Relaxed structures from a DFT study of interstitial F in amorphous In-Ga-Zn oxide (In:Ga:Zn = 2:3:1)

They can include metastable forms and reference structures, such as a clean host or a free molecule. Learned potentials proposed many of the starting structures, and made any amorphous part.

A periodic cell (FGa36In24O102Zn12, charge -1), relaxed in r2SCAN:
175
Lattice="12.9499 0 0 0 12.9499 0 0 0 12.9499" pbc="T T T"
O 11.707 9.646 0.031
F 1.187 4.247 0.129
In 11.589 3.224 0.223
O 7.846 6.354 0.162
O 0.191 6.929 0.154
Ga 0.304 12.894 0.337
Zn 9.961 10.385 0.471
O 0.185 1.85 0.624
O 6.252 8.768 0.627
O 4.972 0.735 0.684
Zn 9.479 5.545 0.804
O 6.704 11.358 0.964
O 1.481 11.601 1.185
In 6.464 5.151 1.269
O 10.015 1.996 1.48
O 3.098 5.575 1.521
O 9.438 11.986 1.539
In 2.97 0.225 1.624
O 2.611 2.439 1.623
Ga 8.266 2.488 1.634
In 12.174 8.324 1.596
O 5.431 3.345 1.721
In 1.001 5.619 1.823
O 12.065 12.532 1.777
O 10.333 6.835 1.895
O 1.904 8.501 1.87
O 12.227 4.297 1.998
Ga 7.722 12.461 1.958
In 3.867 7.675 2.114
Ga 6.544 9.818 2.149
O 8.208 4.266 2.227
O 10.13 9.53 2.258
Ga 10.815 0.716 2.52
O 7.35 1.164 2.551
O 5.591 6.47 2.6
Zn 5.424 1.316 2.663
In 0.693 2.465 2.663
In 3.659 3.936 2.784
O 4.878 9.528 2.869
O 7.667 8.453 3.047
O 4.346 12.499 3.017
O 0.006 6.923 3.084
Ga 9.464 8.021 3.068
In 0.526 11.617 3.121
O 12.775 9.584 3.249
O 1.588 0.566 3.312
Zn 11.403 5.734 3.29
Ga 9.537 11.013 3.29
O 7.575 11.187 3.405
O 11.952 1.805 3.577
O 1.578 4.18 3.636
Ga 1.533 8.698 3.752
Ga 4.025 10.877 3.813
Ga 6.657 7.152 3.91
O 10.136 12.666 3.967
O 4.361 2.146 4.079
Ga 8.437 4.265 4.117
O 3.051 7.645 4.103
O 2.217 10.583 4.181
O 9.192 2.478 4.397
O 8.045 6.099 4.508
O 10.576 7.533 4.51
O 4.382 4.76 4.648
O 10.21 4.889 4.601
Zn 2.82 1.145 4.727
O 9.918 10.097 4.825
In 11.139 3.006 5.016
O 7.014 3.473 5.11
In 11.791 9.221 5.151
O 12.517 11.545 5.193
Zn 6.841 11.693 5.214
Ga 5.2 3.259 5.31
O 5.765 7.684 5.4
O 4.953 11.101 5.396
Ga 1.342 4.35 5.512
In 3.932 6.534 5.611
O 0.812 8.753 5.637
Ga 10.991 12.589 5.613
Ga 8.038 1.983 5.746
Ga 9.526 6.537 5.7
O 6.924 0.554 5.885
O 2.186 2.815 6.016
O 12.489 4.312 6.015
O 1.917 5.981 6.16
O 2.308 0.176 6.279
O 11.261 1.329 6.262
In 1.324 11.32 6.33
O 8.682 8.123 6.476
Ga 9.37 9.988 6.582
O 7.526 10.377 6.593
Ga 6.837 8.453 6.701
Ga 1.071 7.457 6.91
O 10.04 11.79 6.992
O 5.188 2.732 7.073
Ga 4.351 10.759 7.076
O 11.121 9.422 7.272
Ga 1.855 1.64 7.379
O 8.812 2.477 7.379
O 9.861 5.935 7.414
O 2.68 10.252 7.437
Zn 5.826 0.851 7.508
O 12.307 7.025 7.489
O 4.407 5.946 7.604
Ga 12.069 5.16 7.67
O 5.423 9.324 7.697
In 10.86 1.903 8.195
Ga 4.946 4.212 8.209
O 6.941 7.272 8.214
O 5.163 12.06 8.163
Zn 6.692 10.8 8.342
O 0.477 11.718 8.276
O 0.271 1.774 8.392
O 2.092 7.779 8.406
Ga 8.73 6.953 8.528
In 11.451 11.207 8.499
O 0.72 4.868 8.602
O 11.233 3.871 8.749
O 2.888 1.121 8.852
Ga 7.753 2.715 8.896
Ga 11.55 8.055 8.91
O 3.358 3.86 9.043
In 5.017 7.718 9.046
O 7.088 0.988 9.062
In 2.507 5.798 9.073
O 6.517 4.084 9.172
O 11.073 0.22 9.321
O 9.674 8.457 9.261
In 2.028 9.751 9.457
O 12.604 9.45 9.625
O 8.039 10.992 9.618
Zn 0.233 3.391 9.74
In 1.036 0.243 9.787
Zn 4.267 12.714 9.917
O 8.613 5.94 10.101
O 3.958 9.15 10.114
Ga 3.227 2.459 10.213
O 9.044 2.946 10.164
O 11.634 6.673 10.243
O 4.513 6.071 10.258
O 2.534 11.746 10.292
Ga 7.474 12.655 10.341
Ga 9.173 9.794 10.441
In 10.292 4.77 10.474
O 4.747 1.565 10.748
In 6.639 5.655 10.7
O 10.664 10.914 10.662
O 1.377 2.221 10.836
O 6.471 7.875 11.012
O 1.822 6.134 11.054
O 5.897 12.041 11.058
Ga 10.748 12.892 11.099
O 8.846 0.2 11.434
O 12.228 4.333 11.372
Ga 0.021 6.059 11.411
Ga 12.448 10.195 11.408
O 1.329 9.685 11.631
O 12.627 12.244 11.598
O 10.891 1.652 11.845
Ga 9.072 2.114 11.813
O 3.384 3.412 12.013
In 4.835 9.062 11.971
In 3.538 5.545 12.197
O 8.842 9.316 12.176
Zn 2.369 11.314 12.238
O 5.674 4.76 12.324
In 5.326 2.552 12.55
O 9.791 4.149 12.528
Ga 7.562 8.05 12.52
O 2.168 0.508 12.624
Ga 1.885 2.434 12.715
Ga 5.409 12.085 12.817
O 7.549 2.382 12.855
O 3.654 7.604 12.883
Zn 1.758 8.252 12.858
O 4.109 10.808 12.878

A periodic cell (FGa36In24O102Zn12, charge -1), relaxed in HSE06:
175
Lattice="12.9499 0 0 0 12.9499 0 0 0 12.9499" pbc="T T T"
O 11.718 9.628 0.027
F 1.189 4.238 0.123
O 0.199 6.931 0.148
In 11.589 3.219 0.213
O 7.822 6.353 0.172
Ga 0.296 12.892 0.346
Zn 9.961 10.347 0.472
O 0.181 1.849 0.619
O 6.263 8.789 0.604
O 4.952 0.733 0.683
Zn 9.457 5.548 0.79
O 6.684 11.367 0.992
O 1.475 11.61 1.198
In 6.452 5.144 1.273
O 10.01 1.986 1.481
O 3.079 5.569 1.531
O 9.434 11.953 1.536
In 2.953 0.23 1.634
O 2.601 2.434 1.625
Ga 8.264 2.48 1.627
In 12.18 8.325 1.605
O 5.41 3.353 1.712
In 0.989 5.617 1.808
O 12.073 12.547 1.8
O 10.318 6.831 1.887
O 1.913 8.495 1.886
O 12.233 4.291 1.971
Ga 7.734 12.447 1.972
In 3.855 7.658 2.13
Ga 6.537 9.811 2.143
O 8.186 4.25 2.228
O 10.147 9.516 2.266
Ga 10.831 0.738 2.537
O 7.345 1.154 2.529
In 0.685 2.47 2.648
O 5.595 6.481 2.587
Zn 5.418 1.304 2.658
In 3.646 3.929 2.778
O 4.876 9.525 2.863
O 7.667 8.454 3.035
O 4.326 12.493 3.008
O 12.934 6.91 3.051
Ga 9.462 8.012 3.061
In 0.53 11.619 3.13
O 1.576 0.576 3.313
Zn 11.386 5.724 3.264
O 12.789 9.585 3.254
Ga 9.554 11.012 3.282
O 7.592 11.184 3.416
O 11.951 1.843 3.576
O 1.571 4.166 3.631
Ga 1.555 8.726 3.765
Ga 4.028 10.875 3.812
Ga 6.66 7.156 3.903
O 10.152 12.669 3.96
O 4.361 2.15 4.075
Ga 8.441 4.264 4.113
O 3.059 7.651 4.117
O 2.222 10.585 4.184
O 9.191 2.486 4.413
O 8.049 6.1 4.487
O 10.564 7.541 4.509
O 4.375 4.758 4.635
O 10.212 4.886 4.593
Zn 2.8 1.169 4.729
O 9.963 10.13 4.826
In 11.132 3.011 5.026
O 7.017 3.48 5.11
In 11.798 9.209 5.144
O 12.539 11.557 5.2
Zn 6.841 11.698 5.22
Ga 5.205 3.265 5.297
O 5.771 7.668 5.398
O 4.946 11.101 5.397
Ga 1.344 4.349 5.499
In 3.937 6.523 5.607
O 0.801 8.723 5.628
Ga 10.996 12.58 5.611
Ga 9.505 6.554 5.698
Ga 8.037 1.997 5.758
O 6.932 0.565 5.889
O 2.181 2.822 6.023
O 12.498 4.297 6.021
O 1.921 5.974 6.155
O 2.295 0.196 6.285
O 11.253 1.329 6.256
O 8.666 8.154 6.418
In 1.315 11.357 6.362
Ga 9.378 9.984 6.564
O 7.533 10.388 6.598
Ga 6.837 8.465 6.689
Ga 1.067 7.442 6.908
O 10.058 11.778 6.991
O 5.19 2.752 7.061
Ga 4.347 10.757 7.078
O 11.125 9.416 7.272
Ga 1.854 1.656 7.386
O 8.814 2.472 7.391
O 9.807 5.955 7.407
O 2.668 10.277 7.45
Zn 5.835 0.857 7.507
O 12.309 6.998 7.505
O 4.413 5.954 7.6
Ga 12.119 5.135 7.681
O 5.418 9.324 7.691
In 10.874 1.901 8.184
Ga 4.952 4.221 8.202
O 6.954 7.305 8.212
O 5.161 12.061 8.16
Zn 6.696 10.806 8.334
O 0.454 11.74 8.284
O 0.274 1.773 8.404
O 2.078 7.772 8.407
In 11.446 11.204 8.501
O 0.751 4.851 8.617
Ga 8.721 6.942 8.553
O 11.23 3.873 8.739
O 2.889 1.137 8.852
Ga 7.759 2.721 8.902
Ga 11.551 8.05 8.911
In 5.043 7.717 9.049
O 7.086 0.999 9.072
O 3.379 3.874 9.057
In 2.522 5.805 9.083
O 6.522 4.093 9.165
O 11.048 0.225 9.309
O 9.676 8.448 9.263
In 2.045 9.735 9.467
O 12.608 9.444 9.629
O 8.021 10.986 9.638
In 1.062 0.243 9.777
Zn 0.239 3.382 9.76
Zn 4.279 12.719 9.924
O 8.604 5.929 10.12
O 3.963 9.124 10.118
Ga 3.235 2.469 10.217
O 9.036 2.965 10.175
O 11.638 6.666 10.246
O 4.517 6.078 10.257
O 2.534 11.743 10.281
Ga 7.477 12.66 10.344
Ga 9.178 9.795 10.433
In 10.295 4.768 10.472
O 10.667 10.914 10.645
In 6.63 5.638 10.709
O 4.742 1.576 10.761
O 1.395 2.205 10.839
O 6.46 7.853 11.015
O 1.828 6.121 11.056
O 5.905 12.071 11.076
Ga 10.753 12.901 11.087
O 8.855 0.208 11.422
O 12.229 4.331 11.365
Ga 0.026 6.055 11.411
Ga 12.452 10.194 11.406
O 1.334 9.688 11.629
O 12.614 12.241 11.609
O 10.886 1.656 11.844
Ga 9.07 2.114 11.808
O 3.383 3.414 12.023
In 4.825 9.038 11.977
In 3.539 5.541 12.197
O 8.847 9.294 12.159
Zn 2.369 11.323 12.237
O 5.668 4.758 12.328
O 9.81 4.157 12.525
Ga 7.557 8.042 12.509
O 2.158 0.5 12.638
In 5.318 2.548 12.56
Ga 1.889 2.425 12.716
O 4.115 10.799 12.846
Ga 5.405 12.082 12.828
O 7.551 2.388 12.85
O 3.657 7.589 12.897
Zn 1.76 8.255 12.87
